Relaxed structures from a DFT study of Co substituting for Ru at the metastable form of the coincidence interface of RuAl(110) with O-terminated α-quartz SiO2(0001)

They can include metastable forms and reference structures, such as a clean host or a free molecule. Learned potentials proposed many of the starting structures, and made any amorphous part.

A periodic cell (Al66CoO72Ru65Si30, net moment 4.7 μB), relaxed in r2SCAN with the first 38 atoms held:
234
Lattice="0 8.4365 0 -14.9137 0 0 -0.3775 -0.368 24.6038" pbc="T T T"
Si -12.149 1.539 21.187
Si -7.109 1.477 21.15
Si -4.589 5.694 21.161
Si -9.642 5.775 21.164
Si -2.191 1.655 21.312
Si -14.53 5.957 21.252
O -5.841 2.028 22.003
O -3.254 6.054 22.018
O -13.243 0.809 22.143
O -10.845 1.827 22.109
O -10.687 4.999 22.146
O -5.65 5.104 22.238
O -13.221 6.101 22.187
O -8.434 6.204 22.179
O -8.008 0.705 22.294
O -0.905 1.721 22.322
O -3.345 1.263 22.426
O -0.666 5.483 22.448
Al -5.066 1.272 23.49
Al -14.29 1.354 23.508
Al -2.251 5.518 23.451
Ru -9.938 3.483 23.61
Ru -6.444 3.463 23.625
Al -11.145 5.762 23.739
Ru -9.379 7.643 23.668
Ru -12.75 7.711 23.694
Ru -3.587 7.673 23.72
Al -10.987 1.09 23.755
Al -8.199 1.656 23.828
Ru -0.695 3.489 23.822
Al -8.128 5.328 23.751
Al -14.022 5.457 23.793
Ru -6.732 7.784 23.785
Al -2.129 1.328 23.922
Ru -3.637 3.45 23.909
Al -5.231 5.747 23.873
Ru -0.716 7.587 23.914
Ru -12.616 3.34 23.998
Ru -6.238 1.715 1.112
Ru -12.248 1.821 1.059
Ru -3.239 5.907 1.117
Ru -9.244 5.958 1.143
Ru -9.258 1.726 1.19
Ru -0.248 1.702 1.211
Ru -3.338 1.761 1.192
Al -7.762 3.843 1.172
Ru -12.217 5.907 1.171
Ru -6.298 5.966 1.186
Ru -0.343 6.008 1.152
Al -10.741 8.05 1.158
Al -4.753 8.053 1.206
Al -1.739 3.817 1.306
Al -13.835 3.888 1.344
Al -10.621 3.868 1.323
Al -4.847 3.867 1.261
Al -13.655 8.061 1.263
Al -7.779 8.066 1.264
Al -1.855 8.105 1.285
Al -13.69 1.732 3.335
Al -10.769 1.744 3.313
Al -7.732 1.713 3.301
Al -4.81 1.744 3.321
Al -1.794 1.726 3.316
Ru -12.231 3.848 3.34
Ru -3.287 3.833 3.329
Ru -6.297 3.854 3.316
Al -10.72 5.943 3.302
Al -4.745 5.945 3.271
Al -13.736 5.956 3.311
Al -7.795 5.973 3.3
Al -1.8 5.957 3.311
Ru -12.214 8.055 3.305
Ru -9.275 8.075 3.309
Ru -6.254 8.053 3.317
Ru -3.297 8.067 3.32
Ru -0.292 8.063 3.332
Ru -9.216 3.825 3.354
Ru -0.313 3.836 3.392
Ru -9.26 1.745 5.443
Ru -3.296 1.733 5.429
Ru -0.288 1.731 5.439
Al -10.773 3.833 5.447
Al -4.767 3.843 5.407
Ru -12.23 5.947 5.419
Ru -9.259 5.93 5.439
Ru -6.261 5.946 5.377
Ru -0.32 5.945 5.427
Ru -3.27 5.953 5.417
Al -13.722 8.051 5.441
Al -10.757 8.058 5.421
Al -7.774 8.063 5.4
Al -4.75 8.063 5.413
Al -1.795 8.067 5.431
Ru -12.24 1.724 5.468
Ru -6.263 1.743 5.455
Al -13.695 3.84 5.473
Al -7.746 3.838 5.461
Al -1.816 3.834 5.472
Al -4.764 5.961 7.436
Al -7.753 1.718 7.535
Al -1.808 1.743 7.486
Ru -0.293 3.832 7.548
Al -13.757 5.949 7.471
Al -10.757 5.934 7.531
Al -7.704 5.966 7.463
Ru -9.294 8.039 7.51
Ru -6.215 8.075 7.473
Al -13.725 1.726 7.609
Al -10.777 1.731 7.57
Al -4.746 1.733 7.607
Ru -12.225 3.849 7.63
Ru -9.224 3.834 7.593
Ru -6.247 3.829 7.582
Ru -3.327 3.843 7.556
Al -1.8 5.947 7.596
Ru -12.246 8.037 7.566
Ru -3.259 8.062 7.551
Ru -0.329 8.054 7.554
Al -7.736 8.05 9.344
Al -1.806 3.969 9.497
Ru -7.746 3.944 9.63
Al -13.754 8.1 9.557
Al -4.714 8.154 9.603
Ru -9.276 1.665 9.674
Al -13.823 3.747 9.671
Al -10.594 3.804 9.71
Al -4.81 3.768 9.71
Ru -12.358 5.895 9.714
Ru -3.433 5.947 9.707
Ru -9.193 5.978 9.686
Ru -6.131 5.992 9.663
Al -1.806 7.943 9.672
Al -10.883 8.045 9.65
Ru -6.296 1.704 9.794
Ru -0.46 1.716 9.778
Ru -3.14 1.765 9.806
Ru -0.196 5.942 9.822
Ru -12.258 1.745 9.896
Ru -10.764 5.854 11.525
Ru -9.14 8.015 11.543
Ru -6.828 8.176 11.542
Ru -12.182 3.686 11.63
Al -7.83 2.412 11.659
Al -1.873 5.735 11.699
Al -13.94 1.265 11.85
Al -4.659 1.635 11.801
Co -10.657 1.763 11.839
Al -1.338 2.697 11.843
Al -6.689 5.539 11.965
Al -13.506 6.384 12.104
O -2.176 4.101 12.693
O -4.943 0.175 12.796
O -7.279 4.094 12.774
O -14.396 8.111 12.789
O -13.529 4.737 12.937
O -4.469 2.842 13.042
O -10.271 0.257 13.064
O -8.998 2.449 13.05
O -14.827 2.462 13.089
O -12.013 6.744 13.104
O -1.745 6.759 13.089
O -6.576 6.686 13.311
Si -3.388 3.719 13.794
Si -0.755 7.756 13.825
Si -8.33 3.609 13.946
Si -13.984 3.586 13.984
Si -11.186 7.783 14.023
Si -5.773 7.923 14.004
O -1.606 0.589 14.385
O -4.097 5.017 14.427
O -9.383 4.708 14.474
O -6.826 0.536 14.65
O -12.236 0.296 14.803
O -12.795 2.849 14.827
O -2.636 2.919 14.978
O -14.907 4.387 15.039
O -14.959 7.057 15.103
O -10.217 7.074 15.116
O -7.473 3.06 15.197
O -4.835 7.385 15.199
Si -2.029 1.573 15.607
Si -12.222 1.612 15.728
Si -9.563 5.739 15.724
Si -4.393 5.928 15.731
Si -7.023 1.634 15.813
Si -14.574 5.721 15.901
O -10.718 1.877 16.276
O -13.009 5.801 16.284
O -0.707 1.941 16.448
O -8.109 5.978 16.381
O -3.116 0.958 16.635
O -5.627 1.844 16.588
O -3.021 6.102 16.552
O -5.561 5.3 16.67
O -8.196 1.137 16.797
O -10.553 5.157 16.871
O -13.163 1.315 17.007
O -0.51 5.601 17.257
Si -9.652 1.426 17.426
Si -6.979 5.497 17.442
Si -4.448 1.244 17.508
Si -12.004 5.479 17.512
Si -14.636 1.481 17.633
Si -2.04 5.652 17.74
O -10.078 0.046 18.15
O -4.895 -0.149 18.179
O -7.408 4.115 18.176
O -15.173 0.095 18.267
O -12.539 4.186 18.319
O -2.454 4.188 18.252
O -9.558 2.623 18.507
O -11.966 6.731 18.535
O -6.867 6.641 18.577
O -4.181 2.301 18.706
O -14.591 2.598 18.799
O -2.099 6.724 18.946
Si -8.491 3.572 19.265
Si -5.918 7.724 19.296
Si -11.033 7.827 19.276
Si -3.412 3.541 19.368
Si -13.551 3.646 19.455
Si -1.118 7.889 19.472
O -6.791 0.484 19.919
O -11.915 0.578 19.91
O -4.424 4.65 19.934
O -9.241 4.832 19.921
O -14.413 4.849 20.099
O -2.062 0.557 20.162
O -7.815 2.754 20.47
O -10.22 7.125 20.477
O -5.101 7.074 20.511
O -12.726 2.946 20.642
O -2.506 3.067 20.628
O -15.02 7.334 20.596

A periodic cell (Al66CoO72Ru65Si30, net moment 4.1 μB), relaxed in r2SCAN with the first 38 atoms held:
234
Lattice="0 8.4365 0 -14.9137 0 0 -0.3775 -0.368 24.6038" pbc="T T T"
Si -12.149 1.539 21.187
Si -7.109 1.477 21.15
Si -4.589 5.694 21.161
Si -9.642 5.775 21.164
Si -2.191 1.655 21.312
Si -14.53 5.957 21.252
O -5.841 2.028 22.003
O -3.254 6.054 22.018
O -13.243 0.809 22.143
O -10.845 1.827 22.109
O -10.687 4.999 22.146
O -5.65 5.104 22.238
O -13.221 6.101 22.187
O -8.434 6.204 22.179
O -8.008 0.705 22.294
O -0.905 1.721 22.322
O -3.345 1.263 22.426
O -0.666 5.483 22.448
Al -5.066 1.272 23.49
Al -14.29 1.354 23.508
Al -2.251 5.518 23.451
Ru -9.938 3.483 23.61
Ru -6.444 3.463 23.625
Al -11.145 5.762 23.739
Ru -9.379 7.643 23.668
Ru -12.75 7.711 23.694
Ru -3.587 7.673 23.72
Al -10.987 1.09 23.755
Al -8.199 1.656 23.828
Ru -0.695 3.489 23.822
Al -8.128 5.328 23.751
Al -14.022 5.457 23.793
Ru -6.732 7.784 23.785
Al -2.129 1.328 23.922
Ru -3.637 3.45 23.909
Al -5.231 5.747 23.873
Ru -0.716 7.587 23.914
Ru -12.616 3.34 23.998
Ru -6.238 1.715 1.112
Ru -12.248 1.82 1.059
Ru -3.238 5.907 1.117
Ru -9.244 5.958 1.143
Ru -9.258 1.727 1.19
Ru -0.247 1.702 1.21
Ru -3.337 1.761 1.192
Al -7.76 3.843 1.17
Ru -12.217 5.906 1.171
Ru -6.297 5.966 1.186
Ru -0.341 6.005 1.153
Al -10.742 8.05 1.158
Al -4.751 8.053 1.205
Al -1.739 3.817 1.309
Al -13.833 3.887 1.347
Al -10.623 3.867 1.324
Al -4.845 3.867 1.262
Al -13.656 8.059 1.264
Al -7.778 8.066 1.264
Al -1.853 8.104 1.286
Al -13.689 1.73 3.333
Al -10.768 1.743 3.307
Al -7.73 1.711 3.295
Al -4.807 1.744 3.317
Al -1.794 1.724 3.31
Ru -12.227 3.848 3.346
Ru -3.286 3.833 3.334
Ru -6.297 3.854 3.318
Al -10.721 5.942 3.301
Al -4.742 5.944 3.267
Al -13.733 5.955 3.312
Al -7.793 5.974 3.297
Al -1.798 5.956 3.314
Ru -12.213 8.053 3.305
Ru -9.275 8.073 3.306
Ru -6.25 8.052 3.316
Ru -3.296 8.065 3.322
Ru -0.291 8.06 3.335
Ru -9.214 3.825 3.355
Ru -0.31 3.835 3.395
Ru -9.257 1.74 5.428
Ru -6.259 1.736 5.444
Ru -3.293 1.733 5.427
Ru -0.294 1.728 5.431
Al -4.772 3.84 5.417
Ru -12.225 5.941 5.425
Ru -9.258 5.933 5.429
Ru -6.257 5.95 5.371
Ru -3.271 5.948 5.419
Ru -0.313 5.941 5.431
Al -13.719 8.047 5.444
Al -10.755 8.054 5.419
Al -7.775 8.061 5.395
Al -4.746 8.061 5.415
Al -1.795 8.06 5.434
Ru -12.233 1.721 5.458
Al -13.693 3.835 5.481
Al -10.76 3.831 5.471
Al -7.748 3.836 5.464
Al -1.808 3.834 5.478
Al -4.773 5.96 7.445
Al -7.748 1.735 7.518
Al -1.807 1.739 7.489
Al -13.747 5.944 7.488
Al -10.745 5.929 7.539
Al -7.704 5.961 7.453
Ru -9.288 8.046 7.503
Ru -6.222 8.083 7.463
Al -13.741 1.714 7.568
Al -10.764 1.733 7.555
Al -4.749 1.738 7.607
Ru -12.23 3.834 7.643
Ru -9.22 3.844 7.599
Ru -6.245 3.835 7.559
Ru -3.32 3.841 7.552
Ru -0.286 3.827 7.561
Al -1.795 5.943 7.592
Ru -12.238 8.037 7.564
Ru -0.332 8.046 7.554
Ru -3.265 8.061 7.551
Al -7.75 8.064 9.344
Al -1.81 3.955 9.499
Al -13.756 8.068 9.548
Co -7.693 3.899 9.569
Ru -6.187 5.983 9.64
Al -10.831 8.013 9.649
Al -4.746 8.139 9.601
Ru -9.266 1.697 9.678
Al -13.788 3.731 9.712
Al -10.592 3.815 9.714
Al -4.814 3.793 9.709
Ru -12.327 5.883 9.731
Ru -9.132 5.941 9.68
Ru -3.422 5.948 9.682
Al -1.807 7.947 9.67
Ru -12.261 1.683 9.807
Ru -6.31 1.737 9.796
Ru -0.443 1.712 9.778
Ru -3.15 1.756 9.798
Ru -0.201 5.922 9.818
Ru -10.656 5.89 11.545
Ru -6.821 8.229 11.534
Al -7.841 2.509 11.648
Ru -9.129 8.004 11.577
Ru -12.073 3.692 11.69
Al -1.887 5.717 11.695
Al -13.901 1.274 11.839
Al -4.667 1.634 11.797
Ru -10.725 1.766 11.79
Al -1.325 2.686 11.843
Al -7.265 5.711 11.862
Al -13.483 6.362 12.09
O -2.179 4.085 12.689
O -7.423 4.156 12.711
O -4.99 0.164 12.779
O -14.379 8.116 12.769
O -13.509 4.731 12.953
O -10.292 0.26 13.09
O -8.939 2.366 13.101
O -14.809 2.458 13.081
O -4.467 2.811 13.057
O -12.011 6.745 13.098
O -1.727 6.755 13.07
O -6.685 6.713 13.258
Si -3.39 3.701 13.794
Si -0.736 7.755 13.802
Si -13.984 3.583 13.99
Si -8.344 3.594 13.96
Si -11.208 7.764 14.045
Si -5.835 7.896 13.979
O -1.594 0.579 14.373
O -4.085 4.996 14.436
O -9.427 4.645 14.522
O -6.844 0.538 14.649
O -12.246 0.277 14.834
O -12.801 2.836 14.833
O -2.624 2.905 14.975
O -14.912 4.378 15.044
O -14.939 7.051 15.078
O -10.216 7.052 15.111
O -7.407 3.088 15.171
O -4.89 7.347 15.163
Si -2.022 1.557 15.599
Si -12.226 1.607 15.741
Si -9.574 5.718 15.74
Si -4.409 5.914 15.722
Si -7.008 1.649 15.802
Si -14.579 5.719 15.893
O -10.72 1.878 16.277
O -13.016 5.793 16.29
O -0.7 1.924 16.443
O -8.111 5.963 16.374
O -3.109 0.938 16.626
O -5.611 1.839 16.58
O -3.045 6.127 16.553
O -5.564 5.283 16.676
O -8.193 1.182 16.788
O -10.559 5.166 16.902
O -13.158 1.32 17.028
O -0.528 5.62 17.241
Si -9.651 1.434 17.427
Si -6.982 5.489 17.441
Si -4.437 1.236 17.502
Si -12.017 5.485 17.525
Si -14.639 1.478 17.639
Si -2.057 5.665 17.73
O -10.068 0.046 18.144
O -4.896 -0.152 18.176
O -7.414 4.109 18.178
O -2.463 4.198 18.241
O -15.173 0.093 18.273
O -12.546 4.191 18.331
O -9.569 2.624 18.516
O -11.978 6.745 18.537
O -6.872 6.641 18.57
O -4.167 2.295 18.698
O -14.604 2.6 18.801
O -2.105 6.726 18.947
Si -8.496 3.569 19.268
Si -5.92 7.722 19.291
Si -11.028 7.832 19.272
Si -3.409 3.541 19.362
Si -13.561 3.644 19.461
Si -1.122 7.886 19.475
O -6.79 0.484 19.919
O -11.906 0.586 19.907
O -4.423 4.644 19.938
O -9.241 4.832 19.923
O -14.423 4.849 20.1
O -2.065 0.553 20.165
O -7.819 2.752 20.472
O -10.219 7.124 20.473
O -5.104 7.07 20.506
O -12.736 2.944 20.647
O -2.499 3.065 20.62
O -15.022 7.333 20.598

A periodic cell (Al66CoO72Ru65Si30, net moment 3 μB), relaxed in r2SCAN with the first 38 atoms held:
234
Lattice="0 8.4365 0 -14.9137 0 0 -0.3775 -0.368 24.6038" pbc="T T T"
Si -12.149 1.539 21.187
Si -7.109 1.477 21.15
Si -4.589 5.694 21.161
Si -9.642 5.775 21.164
Si -2.191 1.655 21.312
Si -14.53 5.957 21.252
O -5.841 2.028 22.003
O -3.254 6.054 22.018
O -13.243 0.809 22.143
O -10.845 1.827 22.109
O -10.687 4.999 22.146
O -5.65 5.104 22.238
O -13.221 6.101 22.187
O -8.434 6.204 22.179
O -8.008 0.705 22.294
O -0.905 1.721 22.322
O -3.345 1.263 22.426
O -0.666 5.483 22.448
Al -5.066 1.272 23.49
Al -14.29 1.354 23.508
Al -2.251 5.518 23.451
Ru -9.938 3.483 23.61
Ru -6.444 3.463 23.625
Al -11.145 5.762 23.739
Ru -9.379 7.643 23.668
Ru -12.75 7.711 23.694
Ru -3.587 7.673 23.72
Al -10.987 1.09 23.755
Al -8.199 1.656 23.828
Ru -0.695 3.489 23.822
Al -8.128 5.328 23.751
Al -14.022 5.457 23.793
Ru -6.732 7.784 23.785
Al -2.129 1.328 23.922
Ru -3.637 3.45 23.909
Al -5.231 5.747 23.873
Ru -0.716 7.587 23.914
Ru -12.616 3.34 23.998
Ru -6.236 1.713 1.111
Ru -12.246 1.818 1.06
Ru -3.236 5.903 1.115
Ru -9.242 5.955 1.143
Ru -9.256 1.723 1.189
Ru -0.244 1.699 1.21
Ru -3.335 1.758 1.191
Al -7.758 3.841 1.172
Ru -12.215 5.903 1.172
Ru -6.296 5.964 1.185
Ru -0.338 6.004 1.154
Al -10.739 8.048 1.159
Al -4.75 8.05 1.207
Al -1.734 3.814 1.307
Al -13.832 3.885 1.345
Al -10.62 3.864 1.323
Al -4.845 3.864 1.262
Al -13.652 8.057 1.265
Al -7.777 8.063 1.265
Al -1.851 8.101 1.285
Al -13.683 1.724 3.336
Al -10.763 1.737 3.309
Al -7.728 1.707 3.295
Al -4.803 1.737 3.317
Al -1.787 1.719 3.309
Ru -12.225 3.842 3.343
Ru -6.293 3.848 3.315
Ru -3.278 3.828 3.327
Al -10.716 5.936 3.304
Al -4.739 5.939 3.269
Al -13.729 5.95 3.317
Al -7.791 5.967 3.3
Al -1.79 5.951 3.312
Ru -12.209 8.047 3.308
Ru -6.248 8.046 3.318
Ru -9.271 8.068 3.309
Ru -3.289 8.06 3.32
Ru -0.286 8.056 3.335
Ru -9.212 3.819 3.353
Ru -0.305 3.83 3.395
Ru -9.251 1.735 5.435
Ru -6.256 1.733 5.444
Ru -3.281 1.724 5.422
Ru -0.287 1.721 5.433
Al -4.756 3.832 5.4
Ru -12.219 5.936 5.429
Ru -9.254 5.919 5.439
Ru -6.255 5.932 5.373
Ru -3.26 5.943 5.412
Ru -0.307 5.934 5.435
Al -13.714 8.04 5.448
Al -10.746 8.045 5.426
Al -7.769 8.051 5.397
Al -4.74 8.054 5.41
Al -1.788 8.054 5.436
Ru -12.226 1.711 5.462
Al -13.685 3.827 5.482
Al -10.763 3.822 5.455
Al -7.745 3.829 5.465
Al -1.804 3.826 5.478
Al -4.753 5.953 7.422
Al -7.738 1.71 7.517
Al -1.798 1.728 7.491
Al -13.736 5.93 7.494
Al -10.738 5.921 7.548
Al -7.701 5.942 7.462
Ru -9.274 8.033 7.517
Ru -6.209 8.073 7.468
Al -13.737 1.706 7.569
Al -10.751 1.712 7.567
Al -4.735 1.719 7.578
Ru -12.211 3.821 7.644
Ru -9.224 3.815 7.603
Ru -6.232 3.81 7.574
Ru -3.322 3.825 7.554
Ru -0.281 3.821 7.559
Al -1.795 5.934 7.596
Ru -12.231 8.026 7.571
Ru -0.324 8.034 7.558
Ru -3.26 8.056 7.56
Al -7.721 7.985 9.335
Al -1.805 3.947 9.498
Ru -7.678 3.879 9.636
Ru -6.11 5.963 9.633
Al -13.75 8.059 9.555
Al -4.746 8.156 9.609
Ru -9.217 1.661 9.691
Co -6.283 1.718 9.73
Al -13.781 3.723 9.7
Al -4.795 3.748 9.712
Al -10.585 3.776 9.742
Ru -12.319 5.87 9.747
Ru -9.146 5.923 9.712
Ru -3.446 5.942 9.686
Al -1.808 7.938 9.674
Al -10.834 8.001 9.665
Ru -12.248 1.671 9.796
Ru -3.176 1.747 9.813
Ru -0.434 1.706 9.776
Ru -0.198 5.915 9.815
Ru -6.865 0.087 11.449
Ru -10.68 5.863 11.589
Ru -9.152 8.001 11.576
Al -7.855 2.459 11.728
Ru -12.106 3.68 11.695
Al -1.905 5.716 11.69
Al -13.887 1.289 11.848
Al -4.59 1.592 11.829
Ru -10.752 1.766 11.808
Al -1.347 2.67 11.839
Al -7.231 5.756 11.889
Al -13.483 6.375 12.106
O -5.036 0.13 12.749
O -2.199 4.082 12.68
O -7.412 4.168 12.731
O -14.383 8.119 12.768
O -13.544 4.739 12.947
O -10.289 0.238 13.093
O -9.034 2.447 13.13
O -14.829 2.459 13.086
O -4.477 2.791 13.075
O -12.021 6.737 13.139
O -1.728 6.755 13.063
O -6.783 6.733 13.308
Si -3.402 3.704 13.795
Si -0.745 7.761 13.799
Si -14.011 3.593 13.991
Si -8.373 3.651 13.971
Si -5.888 7.898 13.969
Si -11.223 7.778 14.067
O -1.612 0.584 14.364
O -4.105 4.999 14.427
O -9.435 4.731 14.515
O -6.847 0.583 14.643
O -12.268 0.317 14.812
O -12.823 2.865 14.846
O -2.627 2.917 14.974
O -14.937 4.392 15.043
O -14.952 7.064 15.08
O -4.914 7.356 15.14
O -7.458 3.117 15.19
O -10.249 7.104 15.171
Si -2.038 1.56 15.595
Si -12.244 1.631 15.743
Si -4.434 5.928 15.707
Si -7.03 1.678 15.803
Si -9.59 5.762 15.764
Si -14.597 5.73 15.895
O -10.738 1.89 16.283
O -13.036 5.803 16.298
O -0.718 1.92 16.444
O -8.133 5.997 16.409
O -3.071 6.136 16.545
O -3.136 0.946 16.611
O -5.636 1.87 16.589
O -5.586 5.295 16.665
O -8.209 1.185 16.787
O -10.576 5.17 16.906
O -13.173 1.324 17.027
O -0.552 5.631 17.239
Si -9.666 1.436 17.427
Si -6.994 5.495 17.449
Si -4.46 1.246 17.495
Si -12.034 5.486 17.529
Si -14.654 1.477 17.639
Si -2.082 5.673 17.723
O -10.082 0.045 18.14
O -4.917 -0.147 18.161
O -7.425 4.107 18.172
O -2.482 4.203 18.233
O -15.184 0.089 18.271
O -12.562 4.186 18.326
O -9.579 2.62 18.523
O -11.991 6.741 18.548
O -6.869 6.627 18.596
O -4.172 2.29 18.701
O -14.617 2.595 18.805
O -2.126 6.73 18.944
Si -8.501 3.566 19.268
Si -5.919 7.721 19.294
Si -11.035 7.829 19.273
Si -3.415 3.539 19.361
Si -13.571 3.639 19.461
Si -1.133 7.882 19.473
O -6.79 0.481 19.923
O -11.91 0.584 19.909
O -4.429 4.64 19.942
O -9.243 4.83 19.925
O -14.427 4.845 20.104
O -2.069 0.551 20.169
O -7.819 2.752 20.47
O -10.22 7.123 20.472
O -5.089 7.075 20.504
O -12.739 2.942 20.645
O -2.498 3.064 20.616
O -15.029 7.328 20.593

A periodic cell (Al66CoO72Ru65Si30, net moment 4.7 μB), relaxed in r2SCAN with the first 38 atoms held:
234
Lattice="0 8.4365 0 -14.9137 0 0 -0.3775 -0.368 24.6038" pbc="T T T"
Si -12.149 1.539 21.187
Si -7.109 1.477 21.15
Si -4.589 5.694 21.161
Si -9.642 5.775 21.164
Si -2.191 1.655 21.312
Si -14.53 5.957 21.252
O -5.841 2.028 22.003
O -3.254 6.054 22.018
O -13.243 0.809 22.143
O -10.845 1.827 22.109
O -10.687 4.999 22.146
O -5.65 5.104 22.238
O -13.221 6.101 22.187
O -8.434 6.204 22.179
O -8.008 0.705 22.294
O -0.905 1.721 22.322
O -3.345 1.263 22.426
O -0.666 5.483 22.448
Al -5.066 1.272 23.49
Al -14.29 1.354 23.508
Al -2.251 5.518 23.451
Ru -9.938 3.483 23.61
Ru -6.444 3.463 23.625
Al -11.145 5.762 23.739
Ru -9.379 7.643 23.668
Ru -12.75 7.711 23.694
Ru -3.587 7.673 23.72
Al -10.987 1.09 23.755
Al -8.199 1.656 23.828
Ru -0.695 3.489 23.822
Al -8.128 5.328 23.751
Al -14.022 5.457 23.793
Ru -6.732 7.784 23.785
Al -2.129 1.328 23.922
Ru -3.637 3.45 23.909
Al -5.231 5.747 23.873
Ru -0.716 7.587 23.914
Ru -12.616 3.34 23.998
Ru -6.236 1.713 1.112
Ru -12.242 1.821 1.062
Ru -3.237 5.911 1.117
Ru -9.239 5.959 1.147
Ru -9.253 1.726 1.194
Ru -0.241 1.701 1.208
Ru -3.335 1.762 1.194
Al -7.757 3.843 1.176
Ru -12.211 5.908 1.171
Ru -6.296 5.968 1.188
Ru -0.338 6.013 1.151
Al -10.733 8.051 1.169
Al -4.752 8.054 1.214
Al -1.733 3.82 1.303
Al -13.831 3.89 1.342
Al -10.616 3.868 1.325
Al -4.843 3.868 1.26
Al -13.641 8.062 1.272
Al -7.779 8.066 1.274
Al -1.856 8.107 1.292
Al -13.675 1.73 3.337
Al -10.753 1.746 3.318
Al -7.726 1.718 3.307
Al -4.81 1.745 3.321
Al -1.781 1.725 3.308
Ru -12.225 3.847 3.339
Ru -3.274 3.833 3.322
Ru -6.287 3.854 3.313
Al -10.71 5.944 3.306
Al -4.74 5.945 3.27
Al -13.719 5.96 3.309
Al -7.785 5.971 3.309
Al -1.795 5.961 3.308
Ru -12.193 8.056 3.324
Ru -9.261 8.076 3.338
Ru -6.251 8.054 3.339
Ru -3.301 8.071 3.333
Ru -0.279 8.063 3.332
Ru -9.21 3.827 3.356
Ru -0.301 3.84 3.392
Ru -3.283 1.729 5.414
Ru -0.276 1.737 5.429
Al -10.772 3.838 5.437
Al -4.749 3.845 5.385
Ru -9.247 5.935 5.447
Ru -0.303 5.946 5.415
Ru -12.212 5.959 5.426
Ru -6.243 5.954 5.386
Ru -3.264 5.965 5.41
Al -13.704 8.058 5.449
Al -1.777 8.068 5.425
Ru -12.212 1.72 5.472
Ru -9.241 1.744 5.459
Ru -6.257 1.743 5.463
Al -13.672 3.84 5.48
Al -7.731 3.843 5.455
Al -1.802 3.841 5.467
Al -10.709 8.059 5.489
Al -7.76 8.065 5.46
Al -4.77 8.072 5.468
Al -7.695 5.958 7.446
Al -4.736 5.98 7.446
Al -1.792 1.751 7.472
Ru -6.205 3.835 7.547
Ru -3.314 3.849 7.537
Al -13.754 5.951 7.462
Al -10.739 5.951 7.538
Ru -3.233 8.065 7.55
Ru -0.314 8.058 7.549
Al -13.716 1.727 7.58
Al -10.75 1.712 7.586
Al -7.732 1.711 7.561
Al -4.723 1.72 7.59
Ru -9.245 3.824 7.566
Ru -0.272 3.835 7.551
Al -1.773 5.948 7.568
Ru -12.225 8.036 7.591
Ru -6.24 8.068 7.593
Ru -12.196 3.851 7.658
Ru -9.222 8.041 7.654
Ru -7.719 3.979 9.544
Al -1.794 3.987 9.488
Ru -6.109 5.971 9.637
Al -13.767 8.102 9.551
Al -4.676 8.217 9.596
Ru -9.256 1.693 9.727
Al -13.802 3.724 9.691
Al -4.726 3.794 9.72
Ru -12.397 5.882 9.701
Ru -9.101 6.013 9.65
Ru -3.4 5.987 9.723
Al -1.773 7.952 9.672
Al -10.882 8.052 9.706
Ru -0.455 1.727 9.778
Ru -6.249 1.795 9.782
Ru -3.099 1.786 9.783
Al -10.553 3.842 9.754
Ru -0.192 5.932 9.843
Al -7.608 8.114 9.75
Ru -12.25 1.714 9.859
Ru -10.786 5.929 11.473
Al -7.718 2.566 11.624
Co -4.809 6.686 11.643
Ru -9.314 7.9 11.598
Ru -12.101 3.687 11.701
Al -1.94 5.735 11.724
Al -13.944 1.252 11.84
Al -4.704 1.599 11.781
Al -1.327 2.719 11.844
Al -7.509 5.968 11.833
Ru -10.658 1.831 11.86
Al -13.543 6.371 12.113
O -2.193 4.083 12.709
O -7.518 4.335 12.65
O -4.72 0.094 12.774
O -14.425 8.12 12.783
O -4.485 2.795 13.04
O -13.504 4.742 12.982
O -8.803 2.354 13.061
O -14.811 2.472 13.073
O -12.054 6.804 13.069
O -6.471 6.758 13.062
O -1.768 6.763 13.111
O -10.289 0.328 13.188
Si -3.426 3.7 13.789
Si -0.773 7.769 13.829
Si -8.323 3.652 13.908
Si -5.763 7.961 13.88
Si -14 3.589 14.005
Si -11.237 7.78 14.055
O -1.608 0.611 14.384
O -4.122 5.022 14.395
O -6.783 0.641 14.454
O -9.473 4.587 14.54
O -12.828 2.827 14.843
O -12.295 0.257 14.866
O -2.678 2.926 14.997
O -14.936 4.386 15.048
O -7.344 3.15 15.097
O -10.27 7.009 15.104
O -14.965 7.064 15.097
O -4.964 7.365 15.163
Si -2.053 1.581 15.61
Si -7.002 1.676 15.685
Si -9.614 5.684 15.736
Si -4.449 5.935 15.696
Si -12.262 1.597 15.756
Si -14.605 5.726 15.904
O -10.757 1.873 16.28
O -13.043 5.796 16.305
O -8.144 5.946 16.356
O -5.642 1.803 16.538
O -0.736 1.954 16.461
O -3.078 6.134 16.527
O -3.133 0.936 16.626
O -8.226 1.176 16.616
O -5.586 5.287 16.657
O -10.585 5.142 16.911
O -13.194 1.327 17.044
O -0.564 5.621 17.244
Si -9.635 1.423 17.371
Si -7.002 5.497 17.423
Si -4.472 1.232 17.485
Si -12.036 5.487 17.534
Si -14.675 1.485 17.649
Si -2.099 5.669 17.714
O -10.036 0.044 18.124
O -4.909 -0.154 18.173
O -7.405 4.122 18.181
O -2.503 4.199 18.219
O -0.299 0.093 18.265
O -12.57 4.196 18.341
O -9.512 2.602 18.468
O -6.896 6.657 18.546
O -11.969 6.758 18.53
O -4.214 2.304 18.675
O -14.628 2.593 18.824
O -2.142 6.725 18.939
Si -3.434 3.533 19.348
Si -8.487 3.567 19.261
Si -5.935 7.718 19.285
Si -11.005 7.842 19.257
Si -13.577 3.638 19.47
Si -1.148 7.875 19.471
O -6.798 0.482 19.918
O -11.88 0.595 19.902
O -4.433 4.638 19.943
O -9.255 4.813 19.926
O -14.435 4.841 20.11
O -2.08 0.538 20.179
O -7.816 2.754 20.472
O -10.203 7.124 20.459
O -5.118 7.06 20.497
O -2.509 3.05 20.595
O -15.032 7.322 20.582
O -12.742 2.941 20.65
